Relaxed surfaces of InAuMn2Te2O12 (P-1)

Miller indices refer to the conventional cell with roughly a = 5.0 Å, b = 5.0 Å, c = 10.4 Å, alpha = 85.1°, beta = 100.1°, gamma = 120.1°. A slab's termination, or an adsorbate's site, needn't be the most stable one. Unless it was free, the lattice is the bulk crystal's, which may come from another functional.

A (001) slab with H2O added as an adsorbate (4 Au, 2 H, 4 In, 8 Mn, 49 O and 8 Te atoms), relaxed in r2SCAN+U with the first 19 atoms held:
75
Lattice="5.0689 0 0 0.0517 8.7993 0 0 0 34.5952" pbc="T T F"
Au 0.894 7.291 6.61
O 1.817 0.249 7.613
O 4.36 4.601 7.639
O 1.909 5.562 7.602
O 3.942 7.259 7.588
O 4.4 1.22 7.65
O 1.474 2.84 7.669
Mn 0.848 1.444 8.669
Te 0.869 4.329 8.651
Mn 3.423 5.803 8.662
Te 3.446 8.782 8.67
O 5.026 0.018 9.735
O 2.5 4.463 9.743
O 5.074 5.739 9.721
O 2.679 7.306 9.709
O 2.496 1.319 9.762
O 0.124 2.897 9.765
In 3.395 2.891 10.993
In 0.901 7.281 10.997
O 1.738 0.058 12.235
O 1.6 2.887 12.224
O 4.3 4.463 12.23
O 4.156 7.284 12.218
O 4.305 1.321 12.252
O 1.797 5.721 12.254
Te 0.864 1.447 13.318
Mn 0.847 4.353 13.309
Te 3.427 5.849 13.319
Mn 3.407 8.753 13.308
O 4.922 0.149 14.345
O 2.448 1.195 14.328
O 0.251 2.934 14.326
O 2.416 4.549 14.345
O 5.01 5.595 14.329
O 2.814 7.333 14.327
Au 3.023 3.571 16.033
Au 0.516 7.97 16.031
O 1.037 1.548 17.737
O 3.631 2.594 17.721
O 0.725 4.207 17.738
O 3.601 5.946 17.734
O 1.126 6.991 17.716
O 3.287 8.608 17.738
Te 2.62 1.292 18.746
Te 0.115 5.694 18.745
Mn 0.13 2.79 18.757
Mn 2.693 7.186 18.755
O 4.248 1.425 19.813
O 1.747 2.677 19.837
O 4.449 4.255 19.843
O 1.746 5.816 19.806
O 4.309 7.083 19.828
O 1.938 8.656 19.843
In 2.651 4.245 21.072
In 0.129 8.665 21.067
O 0.976 1.416 22.345
O 0.864 4.249 22.313
O 3.537 5.815 22.299
O 1.026 7.1 22.302
O 3.415 8.654 22.324
O 3.559 2.686 22.355
Mn 2.607 1.324 23.404
Te 0.118 2.828 23.424
Mn 0.11 5.722 23.39
Te 2.649 7.183 23.376
O 1.692 2.547 24.431
O 4.58 4.316 24.415
O 4.233 6.934 24.395
O 2.1 8.689 24.413
O 4.141 1.58 24.496
O 1.621 5.981 24.451
Au 4.926 0.212 25.785
H 1.076 6.802 26.038
O 0.757 7.349 26.797
H 0.047 6.829 27.19

A (001) slab with H2O added as an adsorbate (4 Au, 2 H, 4 In, 8 Mn, 49 O and 8 Te atoms), relaxed in r2SCAN+U with the first 19 atoms held:
75
Lattice="5.0689 0 0 0.0517 8.7993 0 0 0 34.5952" pbc="T T F"
Au 0.894 7.291 6.61
O 1.817 0.249 7.613
O 4.36 4.601 7.639
O 1.909 5.562 7.602
O 3.942 7.259 7.588
O 4.4 1.22 7.65
O 1.474 2.84 7.669
Mn 0.848 1.444 8.669
Te 0.869 4.329 8.651
Mn 3.423 5.803 8.662
Te 3.446 8.782 8.67
O 5.026 0.018 9.735
O 2.5 4.463 9.743
O 5.074 5.739 9.721
O 2.679 7.306 9.709
O 2.496 1.319 9.762
O 0.124 2.897 9.765
In 3.395 2.891 10.993
In 0.901 7.281 10.997
O 1.736 0.061 12.235
O 4.304 1.322 12.249
O 1.598 2.889 12.222
O 4.298 4.467 12.23
O 4.155 7.286 12.216
O 1.796 5.721 12.251
Te 0.863 1.45 13.318
Mn 0.844 4.356 13.308
Te 3.425 5.851 13.319
Mn 3.404 8.756 13.307
O 4.921 0.149 14.341
O 2.445 1.195 14.331
O 0.248 2.937 14.323
O 2.414 4.549 14.34
O 5.007 5.594 14.332
O 2.81 7.336 14.324
Au 2.968 3.604 16.059
Au 0.46 8.001 16.057
O 0.929 1.611 17.785
O 3.522 2.657 17.777
O 0.618 4.267 17.793
O 3.493 6.01 17.783
O 1.017 7.054 17.773
O 3.18 8.668 17.793
Te 2.511 1.353 18.797
Mn 0.023 2.85 18.809
Te 5.075 5.754 18.798
Mn 2.586 7.246 18.807
O 4.138 1.488 19.868
O 1.639 2.736 19.889
O 4.341 4.316 19.897
O 1.637 5.878 19.861
O 4.201 7.143 19.88
O 1.829 8.717 19.896
In 2.54 4.307 21.124
In 5.089 8.729 21.119
O 0.869 1.485 22.397
O 3.453 2.748 22.403
O 0.754 4.315 22.368
O 3.42 5.877 22.355
O 0.912 7.162 22.351
O 3.305 8.717 22.374
Mn 5.065 5.786 23.444
Te 2.534 7.248 23.427
Mn 2.499 1.39 23.456
Te 5.078 2.893 23.478
O 4.034 1.644 24.548
O 1.583 2.61 24.487
O 4.467 4.379 24.468
O 1.507 6.052 24.51
O 4.117 6.995 24.452
O 1.986 8.756 24.46
Au 4.801 0.271 25.845
H 0.983 6.888 26.089
O 0.618 7.401 26.852
H 4.954 6.86 27.172

A (001) slab with NH3 added as an adsorbate (4 Au, 3 H, 4 In, 8 Mn, 1 N, 48 O and 8 Te atoms), relaxed in r2SCAN+U with the first 19 atoms held:
76
Lattice="5.0689 0 0 0.0517 8.7993 0 0 0 34.5952" pbc="T T F"
Au 0.894 7.291 6.61
O 1.817 0.249 7.613
O 4.36 4.601 7.639
O 1.909 5.562 7.602
O 3.942 7.259 7.588
O 4.4 1.22 7.65
O 1.474 2.84 7.669
Mn 0.848 1.444 8.669
Te 0.869 4.329 8.651
Mn 3.423 5.803 8.662
Te 3.446 8.782 8.67
O 5.026 0.018 9.735
O 2.5 4.463 9.743
O 5.074 5.739 9.721
O 2.679 7.306 9.709
O 2.496 1.319 9.762
O 0.124 2.897 9.765
In 3.395 2.891 10.993
In 0.901 7.281 10.997
O 1.738 0.056 12.235
O 1.601 2.885 12.225
O 4.3 4.462 12.231
O 4.157 7.282 12.219
O 4.305 1.321 12.253
O 1.797 5.721 12.256
Te 0.864 1.446 13.319
Mn 0.848 4.352 13.309
Te 3.427 5.847 13.321
Mn 3.407 8.752 13.308
O 4.923 0.148 14.347
O 2.448 1.194 14.329
O 0.252 2.932 14.327
O 2.416 4.547 14.347
O 5.011 5.594 14.33
O 2.814 7.332 14.328
Au 3.028 3.559 16.03
Au 0.518 7.959 16.028
O 1.046 1.527 17.73
O 3.64 2.571 17.713
O 0.733 4.185 17.73
O 3.606 5.924 17.726
O 1.132 6.97 17.708
O 3.294 8.587 17.731
Te 2.629 1.271 18.739
Te 0.121 5.673 18.737
Mn 2.699 7.165 18.747
Mn 0.139 2.767 18.751
O 4.258 1.401 19.806
O 1.758 2.657 19.831
O 4.456 4.233 19.834
O 1.751 5.794 19.798
O 4.316 7.061 19.82
O 1.945 8.635 19.835
In 2.66 4.228 21.066
In 0.137 8.637 21.062
O 0.982 1.394 22.339
O 3.561 2.662 22.347
O 0.869 4.226 22.304
O 3.557 5.796 22.289
O 1.041 7.08 22.299
O 3.419 8.632 22.317
Mn 2.607 1.296 23.395
Te 0.12 2.809 23.414
Mn 0.13 5.703 23.385
Te 2.667 7.155 23.376
O 1.69 2.518 24.426
O 4.588 4.294 24.407
O 1.649 5.935 24.429
O 4.259 6.923 24.391
O 2.11 8.662 24.409
O 4.138 1.561 24.483
Au 4.92 0.281 25.856
H 1.003 6.875 26.231
N 0.852 7.616 26.925
H 1.764 7.95 27.218
H 0.366 7.229 27.724

A (001) slab with NH3 added as an adsorbate (4 Au, 3 H, 4 In, 8 Mn, 1 N, 48 O and 8 Te atoms), relaxed in r2SCAN+U with the first 19 atoms held:
76
Lattice="5.0689 0 0 0.0517 8.7993 0 0 0 34.5952" pbc="T T F"
Au 0.894 7.291 6.61
O 1.817 0.249 7.613
O 4.36 4.601 7.639
O 1.909 5.562 7.602
O 3.942 7.259 7.588
O 4.4 1.22 7.65
O 1.474 2.84 7.669
Mn 0.848 1.444 8.669
Te 0.869 4.329 8.651
Mn 3.423 5.803 8.662
Te 3.446 8.782 8.67
O 5.026 0.018 9.735
O 2.5 4.463 9.743
O 5.074 5.739 9.721
O 2.679 7.306 9.709
O 2.496 1.319 9.762
O 0.124 2.897 9.765
In 3.395 2.891 10.993
In 0.901 7.281 10.997
O 1.736 0.061 12.235
O 4.304 1.322 12.249
O 1.598 2.889 12.222
O 4.298 4.467 12.23
O 4.155 7.286 12.216
O 1.796 5.722 12.251
Te 0.862 1.45 13.318
Mn 0.844 4.356 13.308
Te 3.425 5.852 13.319
Mn 3.403 8.756 13.307
O 4.92 0.15 14.341
O 2.445 1.195 14.331
O 0.248 2.937 14.323
O 2.413 4.55 14.341
O 5.007 5.594 14.333
O 2.81 7.337 14.325
Au 2.969 3.602 16.057
Au 0.459 8.002 16.056
O 0.93 1.612 17.782
O 3.524 2.655 17.775
O 0.618 4.266 17.79
O 3.492 6.009 17.78
O 1.016 7.053 17.77
O 3.179 8.668 17.79
Te 2.512 1.353 18.796
Mn 0.024 2.849 18.807
Te 5.074 5.754 18.795
Mn 2.584 7.246 18.804
O 4.14 1.485 19.866
O 1.64 2.737 19.887
O 4.34 4.315 19.894
O 1.634 5.879 19.858
O 4.199 7.142 19.876
O 1.828 8.717 19.894
In 2.541 4.313 21.122
In 5.088 8.721 21.118
O 3.436 5.881 22.348
O 0.861 1.481 22.395
O 3.441 2.746 22.398
O 0.75 4.313 22.361
O 0.92 7.163 22.352
O 3.3 8.717 22.372
Mn 5.078 5.79 23.446
Te 2.546 7.24 23.43
Mn 2.487 1.384 23.451
Te 5.068 2.895 23.469
O 4.018 1.645 24.536
O 1.568 2.601 24.484
O 4.467 4.38 24.464
O 1.528 6.023 24.486
O 4.135 7.007 24.453
O 1.99 8.749 24.462
Au 4.806 0.371 25.915
H 0.903 6.97 26.339
N 0.769 7.741 27.002
H 1.69 8.09 27.247
H 0.313 7.391 27.834

A (001) slab (4 Au, 4 In, 8 Mn, 48 O and 8 Te atoms), relaxed in r2SCAN+U with the first 19 atoms held:
72
Lattice="5.0689 0 0 0.0517 8.7993 0 0 0 34.5952" pbc="T T F"
Au 0.894 7.291 6.61
O 1.817 0.249 7.613
O 4.36 4.601 7.639
O 1.909 5.562 7.602
O 3.942 7.259 7.588
O 4.4 1.22 7.65
O 1.474 2.84 7.669
Mn 0.848 1.444 8.669
Te 0.869 4.329 8.651
Mn 3.423 5.803 8.662
Te 3.446 8.782 8.67
O 5.026 0.018 9.735
O 2.5 4.463 9.743
O 5.074 5.739 9.721
O 2.679 7.306 9.709
O 2.496 1.319 9.762
O 0.124 2.897 9.765
In 3.395 2.891 10.993
In 0.901 7.281 10.997
O 1.737 0.061 12.235
O 4.304 1.32 12.249
O 1.598 2.89 12.222
O 4.298 4.466 12.232
O 4.154 7.287 12.216
O 1.796 5.721 12.251
Te 0.862 1.45 13.317
Mn 0.844 4.356 13.309
Te 3.425 5.851 13.319
Mn 3.404 8.756 13.308
O 4.921 0.149 14.34
O 2.445 1.195 14.33
O 0.248 2.936 14.323
O 2.414 4.549 14.341
O 5.006 5.594 14.333
O 2.811 7.336 14.325
Au 2.965 3.623 16.071
Au 0.457 8.023 16.068
O 0.924 1.652 17.808
O 3.516 2.697 17.8
O 0.613 4.309 17.815
O 3.487 6.052 17.806
O 1.01 7.097 17.796
O 3.172 8.711 17.815
Te 2.505 1.395 18.822
Mn 0.018 2.891 18.831
Te 5.069 5.796 18.82
Mn 2.579 7.29 18.83
O 4.134 1.526 19.89
O 1.631 2.78 19.909
O 4.333 4.358 19.916
O 1.627 5.925 19.888
O 4.195 7.186 19.902
O 1.828 8.758 19.923
In 2.535 4.355 21.146
In 5.081 8.764 21.143
O 0.856 1.505 22.419
O 3.429 2.782 22.397
O 0.738 4.347 22.372
O 3.435 5.928 22.375
O 0.906 7.228 22.404
O 3.304 8.739 22.432
Mn 2.507 1.443 23.478
Te 5.061 2.915 23.489
Mn 5.083 5.8 23.468
Te 2.536 7.263 23.469
O 4.021 1.684 24.539
O 1.57 2.645 24.501
O 4.456 4.405 24.469
O 1.531 6.024 24.487
O 4.115 6.994 24.526
O 2.041 8.785 24.552
Au 5.085 8.748 25.528
